Relaxed surfaces of Ba3Ge2Se7 (P21/c)

Miller indices refer to the conventional cell with roughly a = 11.4 Å, b = 6.8 Å, c = 19.2 Å, beta = 101.9°. A slab's termination, or an adsorbate's site, needn't be the most stable one. Unless it was free, the lattice is the bulk crystal's, which may come from another functional.

A (100) slab (12 Ba, 8 Ge and 28 Se atoms), relaxed in r2SCAN+rVV10:
48
Lattice="6.7731 0 0 0 19.343 0 0 0 26.6479" pbc="T T F"
Se 1.054 0.214 7.95
Se 2.333 9.886 7.95
Ba 4.657 0.91 8.822
Ba 5.503 10.582 8.822
Se 3.066 3.687 8.93
Se 0.321 13.359 8.93
Ge 2.144 9.024 10.045
Ge 1.243 18.696 10.045
Se 1.149 6.943 10.255
Se 2.237 16.614 10.255
Se 6.383 3.17 10.467
Se 3.777 12.842 10.467
Ba 4.694 5.84 10.689
Ba 5.466 15.512 10.689
Ge 1.91 3.117 10.855
Ge 1.476 12.789 10.855
Se 4.156 8.958 11.335
Se 6.003 18.629 11.335
Se 2.607 0.849 11.481
Se 0.78 10.521 11.481
Se 2.725 4.226 12.783
Se 0.662 13.897 12.783
Ba 5.198 2.022 13.255
Ba 4.961 11.693 13.255
Ba 1.812 7.65 13.393
Ba 1.575 17.321 13.393
Se 6.111 5.446 13.865
Se 4.048 15.117 13.865
Se 5.993 8.822 15.166
Se 4.166 18.494 15.166
Se 0.77 0.714 15.313
Se 2.617 10.385 15.313
Ge 5.297 6.554 15.793
Ge 4.863 16.226 15.793
Ba 1.308 3.831 15.959
Ba 2.079 13.503 15.959
Se 2.997 6.501 16.181
Se 0.39 16.173 16.181
Se 4.536 2.729 16.393
Se 5.624 12.4 16.393
Ge 5.53 0.647 16.603
Ge 4.629 10.319 16.603
Se 6.452 5.984 17.718
Se 3.707 15.656 17.718
Ba 1.27 8.761 17.826
Ba 2.116 18.433 17.826
Se 4.441 9.457 18.698
Se 5.719 19.129 18.698

A (100) slab (12 Ba, 8 Ge and 28 Se atoms), relaxed in r2SCAN+rVV10 with the first 12 atoms held:
48
Lattice="6.7731 0 0 0 19.343 0 0 0 26.5636" pbc="T T F"
Se 6.514 3.493 12.155
Se 3.645 13.165 12.155
Ba 1.541 6.232 12.64
Ba 1.845 15.903 12.64
Se 4.932 7.194 13.162
Se 5.228 16.865 13.162
Se 1.841 9.664 13.401
Se 1.546 19.335 13.401
Ba 4.928 0.954 13.924
Ba 5.232 10.626 13.924
Se 3.128 3.693 14.408
Se 0.259 13.365 14.408
Se 6.429 3.115 8.208
Ba 2.095 5.298 8.194
Se 3.73 12.786 8.208
Ba 1.291 14.97 8.194
Se 5.974 6.335 9.473
Se 4.185 16.006 9.473
Se 2.601 7.781 9.993
Se 0.786 17.453 9.993
Ge 5.487 4.059 10.164
Ge 4.672 13.731 10.164
Ba 1.242 1.227 10.448
Ba 2.144 10.898 10.448
Se 4.606 0.367 10.618
Se 3.187 3.825 10.598
Se 5.553 10.039 10.618
Se 0.199 13.496 10.598
Ge 4.782 7.886 10.931
Ge 5.377 17.557 10.931
Ge 1.991 8.972 15.632
Ge 1.396 18.644 15.632
Se 1.22 6.819 15.946
Se 2.167 16.49 15.946
Se 6.574 3.361 15.966
Se 3.586 13.033 15.966
Ba 4.629 5.959 16.116
Ba 5.531 15.631 16.116
Ge 2.101 3.127 16.399
Ge 1.286 12.799 16.399
Se 4.172 9.077 16.57
Se 5.987 18.748 16.57
Se 2.588 0.851 17.091
Se 0.799 10.523 17.091
Ba 5.482 1.888 18.37
Se 3.043 4.071 18.356
Ba 4.678 11.559 18.37
Se 0.344 13.743 18.356

A (10-2) slab (24 Ba, 16 Ge and 56 Se atoms), relaxed in r2SCAN+rVV10:
96
Lattice="6.7731 0 0 0 26.4243 0 0 0 31.4149" pbc="T T F"
Se 6.518 11.297 8.083
Se 3.642 24.509 8.083
Se 2.887 5.858 8.257
Se 0.5 19.07 8.257
Se 6.268 3.977 8.442
Se 3.892 17.19 8.442
Ba 4.98 0.981 9.13
Ge 1.634 4.205 9.114
Ba 5.179 14.193 9.13
Ge 1.753 17.417 9.114
Se 2.938 11.768 9.229
Se 0.448 24.98 9.229
Ba 1.548 8.891 9.624
Ba 1.839 22.103 9.624
Ge 5.062 10.918 9.83
Ge 5.097 24.13 9.83
Se 5.039 8.673 10.541
Se 5.121 21.885 10.541
Se 2.648 2.761 10.601
Se 0.739 15.973 10.601
Ba 4.734 5.463 10.976
Ba 5.426 18.675 10.976
Se 1.227 6.218 11.743
Se 5.686 12.298 11.694
Se 2.159 19.43 11.743
Se 4.473 25.51 11.694
Ba 2.187 13.034 12.161
Ba 1.2 26.246 12.161
Se 6.086 2.58 12.467
Se 4.074 15.792 12.467
Se 1.942 9.813 12.845
Se 1.444 23.025 12.845
Ge 2.072 7.597 13.442
Ge 1.314 20.809 13.442
Ba 5.314 9.879 13.846
Ba 4.846 23.091 13.846
Se 4.147 6.619 13.994
Se 6.013 19.831 13.994
Ba 1.888 4.054 14.131
Ba 1.499 17.266 14.131
Ge 5.26 1.489 14.404
Ge 4.899 14.701 14.404
Se 2.973 1.116 14.579
Se 0.413 14.328 14.579
Se 3.735 12.786 15.006
Se 6.425 25.999 15.006
Se 0.761 7.261 15.437
Se 2.625 20.473 15.437
Se 6.012 3.26 15.978
Se 4.148 16.472 15.978
Se 0.348 10.946 16.409
Se 3.038 24.159 16.409
Se 3.8 9.405 16.836
Se 6.36 22.617 16.836
Ge 1.513 9.032 17.011
Ge 1.874 22.244 17.011
Ba 4.885 6.467 17.284
Ba 5.274 19.679 17.284
Se 2.626 3.902 17.421
Se 0.761 17.114 17.421
Ba 1.459 0.642 17.569
Ba 1.928 13.854 17.569
Ge 4.701 2.924 17.972
Ge 5.459 16.136 17.972
Se 4.831 0.708 18.57
Se 5.329 13.92 18.57
Se 0.688 7.94 18.948
Se 2.699 21.153 18.948
Ba 5.573 10.699 19.254
Ba 4.586 23.911 19.254
Se 5.546 4.303 19.672
Se 2.3 11.435 19.721
Se 4.614 17.515 19.672
Se 1.087 24.647 19.721
Ba 2.039 5.058 20.439
Ba 1.348 18.27 20.439
Se 4.125 7.76 20.814
Se 6.034 20.972 20.814
Se 1.734 1.847 20.874
Se 1.652 15.06 20.874
Ge 1.676 12.815 21.585
Ge 1.711 26.027 21.585
Ba 5.225 1.63 21.79
Ba 4.935 14.842 21.79
Se 6.325 11.965 22.186
Se 3.835 25.177 22.186
Ge 5.139 6.315 22.301
Ba 1.793 9.54 22.285
Ge 5.02 19.528 22.301
Ba 1.594 22.752 22.285
Se 0.505 6.543 22.972
Se 2.881 19.755 22.972
Se 3.886 4.663 23.158
Se 6.273 17.875 23.158
Se 3.131 12.436 23.332
Se 0.255 25.648 23.332

A (001) slab (12 Ba, 8 Ge and 28 Se atoms), relaxed in r2SCAN+rVV10:
48
Lattice="6.7731 0 0 0 11.3621 0 0 0 37.0322" pbc="T T F"
Se 4.069 0.266 9.515
Ge 2.979 9.648 9.649
Se 4.128 7.736 9.923
Se 0.749 9.654 10.086
Se 6.186 4.043 10.262
Ba 1.383 1.579 10.871
Ba 1.364 6.503 11.355
Ge 5.346 3.817 12.434
Se 2.991 3.877 12.44
Ba 4.974 10.067 12.382
Se 6.133 1.723 13.347
Se 6.171 5.618 13.716
Se 3.157 7.834 13.939
Se 2.752 0.299 14.215
Se 6.505 9.136 14.928
Ge 2.009 9.571 14.967
Ba 1.352 3.511 15.246
Se 4.554 3.487 16.381
Ba 5.297 0.306 16.51
Ba 4.866 6.79 16.628
Se 1.503 6.086 17.328
Se 2.755 9.699 17.31
Se 0.691 2.192 18.258
Ge 5.388 3.284 18.547
Ge 1.385 8.078 18.486
Se 6.082 9.17 18.774
Se 4.018 1.663 19.722
Se 5.27 5.276 19.704
Ba 1.907 4.572 20.404
Ba 1.476 11.056 20.522
Se 2.22 7.875 20.651
Ba 5.421 7.851 21.786
Ge 4.764 1.791 22.065
Se 0.268 2.226 22.104
Se 4.021 11.063 22.817
Se 3.616 3.528 23.093
Se 0.602 5.744 23.316
Se 0.64 9.64 23.685
Ge 1.427 7.545 24.598
Se 3.782 7.485 24.592
Ba 1.799 1.295 24.65
Ba 5.409 4.859 25.677
Ba 5.39 9.783 26.161
Se 0.587 7.32 26.77
Se 6.024 1.708 26.946
Se 2.645 3.626 27.11
Ge 3.794 1.714 27.383
Se 2.704 11.096 27.517

A (10-1) slab (12 Ba, 8 Ge and 28 Se atoms), relaxed in r2SCAN+rVV10 with the first 24 atoms held:
48
Lattice="6.7731 0 0 0 20.1767 0 0 0 27.5043" pbc="T T F"
Ge 4.785 16.213 11.456
Se 0.295 15.918 11.767
Se 1.841 11.054 11.873
Ba 5.35 1.771 12.066
Ba 4.751 6.367 12.104
Se 4.057 18.455 12.188
Se 1.225 7.309 12.406
Ba 5.232 11.571 12.839
Se 3.645 14.664 12.756
Se 2.82 3.769 12.94
Se 0.703 19.541 13.214
Ge 1.995 9.299 13.354
Ge 5.381 18.958 14.15
Se 4.09 8.717 14.29
Se 6.207 4.311 14.564
Se 0.259 13.593 14.748
Ba 1.845 16.686 14.666
Se 4.612 0.771 15.099
Se 0.67 9.802 15.316
Ba 1.364 1.713 15.401
Ba 1.963 6.309 15.438
Se 5.228 17.203 15.631
Se 3.681 12.339 15.737
Ge 1.398 12.044 16.048
Se 2.395 11.036 7.906
Ge 4.323 10.847 9.039
Se 3.896 16.445 9.29
Se 3.238 5.29 9.435
Ba 1.597 8.026 9.354
Se 4.984 8.773 9.693
Se 5.365 12.744 9.7
Ba 2.107 13.764 10.045
Se 2.437 1.443 10.188
Ba 1.523 18.614 10.212
Se 6.51 4.29 10.356
Ge 1.985 3.753 10.717
Ge 5.371 4.327 16.787
Se 3.124 3.791 17.148
Se 5.824 6.638 17.316
Ba 4.909 9.643 17.292
Ba 5.494 14.493 17.46
Se 1.978 15.513 17.804
Se 1.597 19.485 17.812
Se 6.625 2.79 18.069
Ba 4.983 0.055 18.15
Se 0.509 11.813 18.215
Ge 0.936 17.41 18.465
Se 5.782 17.222 19.599
